Relaxed structures: Fm-3m LiBr(110) on I-42m Cu2ZnGeS4(110)

2 cells of LiBr(110) on 1 of Cu2ZnGeS4(110), with [1-12] along [1-11]; the film is strained by −2.8% and −3.3% in the plane and +2.2% along its normal. The learned potential PET-MAD placed the film on the substrate, for up to three pairs of terminations. DFT then relaxed up to 6 Å on each side of the interface, with the rest of the substrate held and the rest of the film rigid, and the same atoms of each slab alone.

The interface (20 Br, 12 Cu, 6 Ge, 20 Li, 24 S and 6 Zn atoms), relaxed in r2SCAN+rVV10:
88
Lattice="6.4677 0 0 -2.1862 6.0871 0 0 0 56" pbc="T T F"
S -1.234 5.562 6.945
Cu -0.775 3.652 7.677
S 2.104 5.486 8.781
Ge 4.291 6.004 8.835
S -0.021 2.22 9.034
Zn 1.931 3.352 9.439
Cu 1.097 5.988 10.749
S -1.106 5.361 10.759
S 3.255 2.241 10.926
Cu -1.104 3.1 10.861
Zn 0 0 12.701
S 0.002 2.342 12.701
Ge 2.141 3.044 12.701
S 2.079 5.294 12.701
S 3.241 2.269 14.506
Cu 3.234 0 14.562
Cu -1.093 3.044 14.562
S -1.086 5.313 14.618
Ge 0 0 16.422
S -0.062 2.25 16.422
Zn 2.141 3.044 16.422
S 2.143 5.385 16.422
S -1.086 5.313 18.227
Cu 3.234 0 18.283
S 3.241 2.269 18.339
Cu -1.093 3.044 18.283
Zn 0 0 20.143
S 0.002 2.342 20.143
Ge 2.141 3.044 20.143
S 2.079 5.294 20.143
S 3.241 2.269 21.948
Cu 3.234 0 22.004
Cu -1.093 3.044 22.004
S -1.086 5.313 22.06
Ge 6.461 0.003 23.835
S -0.073 2.258 23.894
Zn 2.146 3.039 23.887
S 2.138 5.388 23.859
S -1.087 5.299 25.64
Cu 3.209 0.047 25.699
S 3.24 2.311 25.81
Cu -1.037 2.967 25.852
Zn 6.218 0.314 27.117
S 2.057 5.321 27.562
Ge 2.176 3.031 27.688
S 0.007 2.441 27.791
Cu 3.889 0.441 29.32
S 3.258 2.502 29.506
Br -0.147 2.646 31.45
Li 2.009 1.378 31.519
Li 4.171 4 31.527
Br 2.098 5.605 31.483
Li 5.332 1.144 33.309
Li 0.879 4.088 33.331
Br -1.184 5.692 33.311
Br 3.126 2.626 33.434
Br 2.038 5.67 35.327
Li 2.058 1.086 35.353
Br -0.111 2.63 35.353
Li 4.2 4.177 35.353
Li 5.292 1.107 37.29
Br 3.128 2.629 37.29
Li 0.965 4.151 37.29
Br -1.199 5.673 37.29
Li 2.058 1.107 39.256
Br -0.106 2.629 39.256
Li 4.199 4.151 39.256
Br 2.035 5.673 39.256
Li 5.292 1.107 41.221
Br 3.128 2.629 41.221
Li 0.965 4.151 41.221
Br -1.199 5.673 41.221
Li 2.058 1.107 43.186
Br -0.106 2.629 43.186
Li 4.199 4.151 43.186
Br 2.035 5.673 43.186
Li 5.291 1.115 45.058
Br 3.128 2.63 45.141
Li 0.964 4.159 45.058
Br -1.199 5.674 45.141
Br -0.102 2.636 47.035
Br 2.038 5.679 47.035
Li 2.065 1.121 47.259
Li 4.205 4.165 47.259
Li 5.3 1.112 48.722
Li 0.973 4.156 48.722
Br 3.142 2.633 49.097
Br -1.185 5.676 49.097

The strained slab of Fm-3m LiBr(110) alone (20 Br and 20 Li atoms), relaxed in r2SCAN+rVV10:
40
Lattice="6.4677 0 0 -2.1862 6.0871 0 0 0 30.72" pbc="T T F"
Br -0.099 2.632 6.501
Br 2.042 5.675 6.501
Li 2.063 1.113 6.875
Li 4.203 4.157 6.875
Li 5.297 1.113 8.341
Li 0.97 4.157 8.341
Br 3.135 2.633 8.563
Br -1.192 5.677 8.563
Li 2.061 1.114 10.538
Br -0.103 2.631 10.46
Li 4.202 4.158 10.538
Br 2.038 5.675 10.46
Li 5.294 1.109 12.413
Br 3.13 2.631 12.413
Li 0.967 4.153 12.413
Br -1.197 5.675 12.413
Li 2.06 1.109 14.378
Br -0.104 2.631 14.378
Li 4.201 4.153 14.378
Br 2.037 5.675 14.378
Li 5.294 1.109 16.343
Br 3.13 2.631 16.343
Li 0.967 4.153 16.343
Br -1.197 5.675 16.343
Li 2.06 1.109 18.309
Br -0.104 2.631 18.309
Li 4.201 4.153 18.309
Br 2.037 5.675 18.309
Li 5.293 1.117 20.18
Li 0.966 4.161 20.18
Br 3.13 2.632 20.263
Br -1.197 5.676 20.263
Br -0.1 2.638 22.158
Br 2.041 5.681 22.158
Li 2.067 1.123 22.381
Li 4.208 4.167 22.381
Li 5.302 1.114 23.845
Li 0.976 4.158 23.845
Br 3.144 2.635 24.219
Br -1.183 5.678 24.219
